Relaxed structures: P4/nmm ZrS(001) on Cmcm TaB(010)

4 cells of ZrS(001) on 5 of TaB(010), with [010] along [10-2]; the film is strained by +1.9% and −1.9% in the plane and +0.3% along its normal. The learned potential PET-MAD placed the film on the substrate, for up to three pairs of terminations. DFT then relaxed up to 6 Å on each side of the interface, with the rest of the substrate held and the rest of the film rigid, and the same atoms of each slab alone.

The interface (30 B, 24 S, 30 Ta and 24 Zr atoms), relaxed in r2SCAN+rVV10:
108
Lattice="-6.3006 3.2729 0 -3.1503 -6.5457 0 0 0 40.96" pbc="T T F"
Ta -8.666 -3.274 6.562
Ta -5.515 -3.274 6.562
Ta -2.365 -3.274 6.562
Ta -5.516 -0.001 6.562
Ta -2.365 -0.001 6.562
B -3.939 -4.913 7.319
B -7.09 -1.64 7.319
B -3.939 -1.64 7.319
B -0.789 -1.64 7.319
B -3.939 1.633 7.319
B -5.514 -4.911 8.296
B -2.364 -4.911 8.296
B -5.514 -1.638 8.296
B -2.364 -1.638 8.296
B -5.514 1.635 8.296
Ta -7.087 -3.275 9.056
Ta -3.937 -3.275 9.056
Ta -7.087 -0.002 9.056
Ta -3.937 -0.002 9.056
Ta -0.787 -0.002 9.056
Ta -5.512 -4.909 10.862
Ta -2.362 -4.909 10.862
Ta -5.512 -1.636 10.862
Ta -2.362 -1.636 10.862
Ta -5.512 1.637 10.862
B -7.088 -3.273 11.59
B -3.938 -3.273 11.59
B -7.088 0 11.59
B -3.938 0 11.59
B -0.788 0 11.59
B -8.663 -3.273 12.635
B -5.513 -3.273 12.635
B -2.363 -3.273 12.635
B -5.513 0 12.635
B -2.363 0 12.635
Ta -3.939 -4.91 13.362
Ta -7.086 -1.636 13.362
Ta -3.938 -1.637 13.364
Ta -0.787 -1.636 13.358
Ta -3.937 1.637 13.364
Ta -8.661 -3.291 15.184
Ta -5.513 -3.273 15.194
Ta -2.365 -3.254 15.184
Ta -5.511 0.004 15.21
Ta -2.365 -0.003 15.21
B -3.942 -4.92 15.935
B -7.085 -1.626 15.936
B -3.941 -1.634 15.988
B -0.788 -1.636 15.962
B -3.935 1.635 15.988
B -5.515 -4.939 16.917
B -2.364 -4.908 16.866
B -5.512 -1.606 16.917
B -2.379 -1.621 16.932
B -5.496 1.622 16.932
Ta -3.981 -3.32 17.739
Ta -7.047 -3.223 17.746
Ta -7.168 0.018 17.756
Ta -3.938 0.001 17.805
Ta -0.706 -0.019 17.756
S -5.508 -3.28 19.771
S -8.652 -1.659 19.811
S -7.08 1.631 19.803
S -3.925 -0.017 20.173
Zr -4.753 -5.628 20.424
Zr -3.108 -2.459 20.408
Zr -6.259 -0.926 20.421
Zr -4.744 2.42 20.417
Zr -8.654 -1.653 22.452
Zr -5.506 -3.288 22.57
Zr -7.075 1.62 22.565
Zr -3.934 -0.005 22.677
S -4.69 -5.741 23.061
S -7.875 -4.077 23.064
S -3.136 -2.491 23.058
S -6.32 -0.836 23.061
S -5.506 -3.287 25.332
S -8.656 -1.651 25.332
S -3.931 -0.014 25.332
S -7.081 1.622 25.332
Zr -3.143 -2.468 25.96
Zr -6.293 -0.831 25.96
Zr -1.568 0.805 25.96
Zr -4.718 2.442 25.96
Zr -5.505 -3.287 28.028
Zr -8.656 -1.651 28.028
Zr -3.93 -0.014 28.028
Zr -7.081 1.622 28.028
S -3.142 -2.471 28.655
S -6.293 -0.834 28.655
S -1.567 0.802 28.655
S -4.717 2.439 28.655
S -5.506 -3.298 30.972
S -8.657 -1.661 30.972
S -3.931 -0.025 30.972
S -7.082 1.612 30.972
Zr -3.144 -2.479 31.688
Zr -6.294 -0.843 31.688
Zr -1.569 0.794 31.688
Zr -4.719 2.43 31.688
Zr -5.512 -3.301 33.628
Zr -8.662 -1.664 33.628
Zr -3.937 -0.028 33.628
Zr -7.087 1.609 33.628
S -3.149 -2.484 34.357
S -6.299 -0.847 34.357
S -1.573 0.789 34.357
S -4.724 2.426 34.357

The strained slab of P4/nmm ZrS(001) alone (24 S and 24 Zr atoms), relaxed in r2SCAN+rVV10:
48
Lattice="-6.3006 3.2729 0 -3.1503 -6.5457 0 0 0 28" pbc="T T F"
S -2.37 -4.79 6.858
S -5.52 -3.153 6.858
S -0.795 -1.517 6.858
S -3.945 0.119 6.858
Zr -4.75 -5.537 7.555
Zr -7.901 -3.901 7.555
Zr -3.175 -2.264 7.555
Zr -6.325 -0.628 7.555
Zr -5.489 -3.494 9.587
Zr -8.64 -1.858 9.587
Zr -3.914 -0.221 9.587
Zr -7.065 1.415 9.587
S -3.137 -2.627 10.148
S -6.287 -0.991 10.148
S -1.561 0.646 10.148
S -4.712 2.282 10.148
S -5.504 -3.277 12.341
S -8.654 -1.641 12.341
S -3.929 -0.004 12.341
S -7.079 1.632 12.341
Zr -4.716 -5.73 12.968
Zr -7.866 -4.094 12.968
Zr -3.141 -2.457 12.968
Zr -6.291 -0.821 12.968
Zr -5.503 -3.277 15.037
Zr -8.654 -1.641 15.037
Zr -3.928 -0.004 15.037
Zr -7.079 1.632 15.037
S -3.14 -2.461 15.663
S -6.29 -0.824 15.663
S -1.565 0.812 15.663
S -4.715 2.449 15.663
S -5.504 -3.288 17.98
S -8.655 -1.651 17.98
S -3.929 -0.015 17.98
S -7.079 1.622 17.98
Zr -3.142 -2.469 18.696
Zr -6.292 -0.833 18.696
Zr -1.567 0.804 18.696
Zr -4.717 2.44 18.696
Zr -5.51 -3.291 20.636
Zr -8.66 -1.654 20.636
Zr -3.935 -0.018 20.636
Zr -7.085 1.619 20.636
S -3.147 -2.474 21.366
S -6.297 -0.837 21.366
S -1.571 0.799 21.366
S -4.722 2.436 21.366

The interface (30 B, 24 S, 30 Ta and 24 Zr atoms), relaxed in r2SCAN+rVV10:
108
Lattice="-6.3006 3.2729 0 -3.1503 -6.5457 0 0 0 40.96" pbc="T T F"
B -8.66 -3.274 6.542
B -5.51 -3.274 6.542
B -2.359 -3.274 6.542
B -5.51 -0.001 6.542
B -2.36 -0.001 6.542
Ta -3.935 -4.91 6.918
Ta -7.085 -1.637 6.918
Ta -3.935 -1.637 6.918
Ta -7.085 1.635 6.918
Ta -3.935 1.635 6.918
Ta -8.663 -3.274 8.822
Ta -5.512 -3.274 8.822
Ta -2.362 -3.274 8.822
Ta -5.512 -0.001 8.822
Ta -2.362 -0.001 8.822
B -3.938 -4.91 9.5
B -7.088 -1.637 9.5
B -3.938 -1.637 9.5
B -0.788 -1.637 9.5
B -3.938 1.635 9.5
B -5.513 -4.91 10.582
B -2.363 -4.91 10.582
B -5.513 -1.637 10.582
B -2.363 -1.637 10.582
B -5.513 1.636 10.582
Ta -7.088 -3.273 11.302
Ta -3.938 -3.273 11.302
Ta -7.088 0 11.302
Ta -3.938 0 11.302
Ta -0.788 0 11.302
Ta -5.517 -4.911 13.111
Ta -8.661 -1.639 13.115
Ta -5.516 -1.641 13.107
Ta -2.361 -1.641 13.112
Ta -5.514 1.632 13.12
B -7.087 -3.275 13.845
B -3.94 -3.279 13.813
B -7.089 -0.002 13.845
B -3.942 0.003 13.835
B -0.782 -0.015 13.828
B -8.665 -3.279 14.918
B -5.519 -3.274 14.945
B -2.36 -3.277 14.931
B -5.515 -0.007 14.927
B -2.36 -0.003 14.912
Ta -3.953 -4.909 15.588
Ta -3.936 -1.65 15.587
Ta -7.086 -1.637 15.637
Ta -7.082 1.621 15.643
Ta -3.93 1.641 15.636
Ta -2.377 -0.061 17.408
Ta -8.705 -3.261 17.468
Ta -2.353 -3.334 17.521
Ta -5.511 -3.244 17.547
Ta -5.452 0.028 17.511
B -3.958 -4.925 17.867
B -3.938 -1.641 17.859
B -7.126 -1.671 18.042
B -3.836 1.624 18.074
B -7.109 1.591 18.208
Zr -4.874 -5.363 20.007
Zr -3.253 -1.946 20.036
Zr -7.97 -3.761 20.101
Zr -6.613 -0.407 20.096
S -5.616 -2.875 20.937
S -2.564 -4.527 21.042
S -4.136 0.36 20.995
S -0.923 -1.206 21.088
Zr -6.472 -4.521 22.903
Zr -3.321 -6.137 23.027
Zr -1.745 -2.879 23.007
Zr -4.897 -1.232 22.954
S -4.125 -3.693 23.837
S -7.24 -2.068 23.832
S -2.546 -0.414 23.845
S -5.671 1.212 23.853
S -3.32 -6.151 25.977
S -6.47 -4.515 25.977
S -1.745 -2.878 25.977
S -4.895 -1.242 25.977
Zr -4.108 -3.695 26.604
Zr -7.258 -2.059 26.604
Zr -2.533 -0.422 26.604
Zr -5.683 1.214 26.604
Zr -3.32 -6.151 28.673
Zr -6.47 -4.515 28.673
Zr -1.745 -2.878 28.673
Zr -4.895 -1.242 28.673
S -4.107 -3.698 29.299
S -7.257 -2.062 29.299
S -2.532 -0.425 29.299
S -5.682 1.211 29.299
S -3.321 -6.162 31.617
S -6.471 -4.525 31.617
S -1.746 -2.889 31.617
S -4.896 -1.252 31.617
Zr -4.109 -3.707 32.332
Zr -7.259 -2.07 32.332
Zr -2.534 -0.434 32.332
Zr -5.684 1.203 32.332
Zr -3.326 -6.165 34.272
Zr -6.477 -4.529 34.272
Zr -1.751 -2.892 34.272
Zr -4.901 -1.256 34.272
S -4.113 -3.711 35.002
S -7.264 -2.075 35.002
S -2.538 -0.438 35.002
S -5.688 1.198 35.002
